Relaxed surfaces of SnB6 (P3m1)

Miller indices refer to the conventional cell with roughly a = 4.9 Å, c = 30.7 Å. A slab's termination, or an adsorbate's site, needn't be the most stable one. Unless it was free, the lattice is the bulk crystal's, which may come from another functional.

A (10-10) slab (144 B and 24 Sn atoms), relaxed in r2SCAN with the first 98 atoms held:
168
Lattice="4.8983 0 0 0 30.7006 0 0 0 30.3277" pbc="T T F"
Sn 2.449 15.945 11.629
Sn 2.449 18.92 11.629
Sn 2.449 21.726 11.629
B 0 28.92 11.88
B 0 7.646 12.032
B 0 25.807 12.04
B 1.579 3.448 12.131
B 3.319 3.448 12.131
B 1.438 6.574 12.212
B 3.46 6.574 12.212
B 1.434 24.749 12.214
B 3.464 24.749 12.214
B 1.007 1.785 12.461
B 3.891 1.785 12.461
B 0.868 4.899 12.541
B 4.03 4.899 12.541
B 0.873 23.061 12.539
B 4.026 23.061 12.539
B 2.449 0.729 12.634
B 2.449 28.314 12.791
Sn 0 12.553 13.043
Sn 0 15.436 13.043
Sn 0 18.373 13.043
B 2.449 2.391 13.294
B 0.875 7.646 13.548
B 4.023 7.646 13.548
B 0.869 25.807 13.544
B 4.03 25.807 13.544
B 2.449 29.976 13.451
B 1.007 28.92 13.624
B 3.891 28.92 13.624
B 1.435 5.956 13.871
B 3.464 5.956 13.871
B 1.438 24.131 13.873
B 3.46 24.131 13.873
B 0 4.899 14.045
B 1.579 27.258 13.954
B 3.319 27.258 13.954
B 0 23.061 14.05
B 0 1.785 14.206
Sn 2.449 8.99 14.457
Sn 2.449 11.799 14.457
B 0 6.574 14.704
B 0 24.749 14.699
B 0 3.448 14.866
B 1.442 2.391 15.038
B 3.456 2.391 15.038
B 1.578 29.976 14.959
B 3.32 29.976 14.959
B 1.007 28.314 15.289
B 3.891 28.314 15.289
B 0.871 0.729 15.368
B 4.028 0.729 15.368
B 2.449 27.258 15.461
B 2.449 5.956 15.628
B 2.449 24.131 15.624
Sn 0 15.945 15.871
Sn 0 18.92 15.871
Sn 0 21.726 15.871
B 2.449 28.92 16.122
B 2.449 7.646 16.274
B 2.449 25.807 16.282
B 0.87 3.448 16.373
B 4.028 3.448 16.373
B 1.011 6.574 16.454
B 3.888 6.574 16.454
B 1.015 24.749 16.457
B 3.884 24.749 16.457
B 1.442 1.785 16.703
B 3.456 1.785 16.703
B 1.581 4.899 16.784
B 3.317 4.899 16.784
B 1.577 23.061 16.781
B 3.322 23.061 16.781
B 0 0.729 16.876
B 0 28.314 17.033
Sn 2.449 12.553 17.285
Sn 2.449 15.436 17.285
Sn 2.449 18.373 17.285
B 0 2.391 17.536
B 0 29.976 17.693
B 1.574 7.646 17.79
B 3.324 7.646 17.79
B 1.581 25.807 17.786
B 3.318 25.807 17.786
B 1.442 28.92 17.866
B 3.456 28.92 17.866
B 1.014 5.956 18.113
B 3.884 5.956 18.113
B 1.011 24.131 18.115
B 3.887 24.131 18.115
B 0.87 27.258 18.196
B 4.028 27.258 18.196
B 2.449 4.899 18.287
B 2.449 23.061 18.292
B 2.449 1.785 18.448
Sn 0 8.99 18.699
Sn 0 11.799 18.699
Sn 0 18.643 7.141
B 2.449 23.938 7.231
B 2.449 25.424 7.798
Sn 0 21.349 7.869
B 0.901 24.615 7.963
B 3.997 24.615 7.963
B 1.557 22.969 8.341
B 3.341 22.969 8.341
Sn 2.449 18.956 8.745
B 0 28.271 8.692
B 1.574 25.745 9.241
B 3.324 25.745 9.241
B 0 29.751 9.241
B 1.528 28.887 9.361
B 3.37 28.887 9.361
B 1.002 24.078 9.665
B 3.896 24.078 9.665
B 0.891 27.204 9.698
B 4.008 27.204 9.698
B 2.449 23.022 9.83
B 2.449 1.778 10.121
B 2.449 24.704 10.442
B 2.449 3.26 10.673
B 0.876 29.963 10.687
B 4.022 29.963 10.687
B 0.923 2.392 10.781
B 3.976 2.392 10.781
B 1.561 0.712 11.124
B 3.337 0.712 11.124
B 1.441 28.289 11.055
B 3.457 28.289 11.055
B 0 27.25 11.21
B 0 24.123 11.384
B 0 6.048 11.578
B 2.449 24.654 18.751
B 2.449 6.58 18.942
B 2.449 3.454 19.116
B 0.888 29.992 19.203
B 4.011 29.992 19.203
B 1.007 2.413 19.27
B 3.891 2.413 19.27
B 1.527 28.312 19.546
B 3.372 28.312 19.546
B 1.573 0.741 19.639
B 3.325 0.741 19.639
B 0 27.445 19.654
B 0 5.985 19.878
Sn 2.449 15.694 20.117
B 0 28.927 20.207
B 0 7.667 20.484
B 1.56 3.494 20.628
B 3.338 3.494 20.628
B 1.446 6.614 20.658
B 3.452 6.614 20.658
B 0.919 1.813 20.965
B 3.979 1.813 20.965
B 2.449 0.948 21.085
B 0.874 4.95 21.086
B 4.025 4.95 21.086
Sn 0 12.894 21.375
B 2.449 2.43 21.633
Sn 0 15.817 21.653
B 0.896 7.748 21.971
B 4.002 7.748 21.971
Sn 2.449 9.391 22.216
B 1.542 6.082 22.363
B 3.356 6.082 22.363
B 0 5.249 22.53
Sn 2.449 12.088 22.793
B 0 6.752 23.054
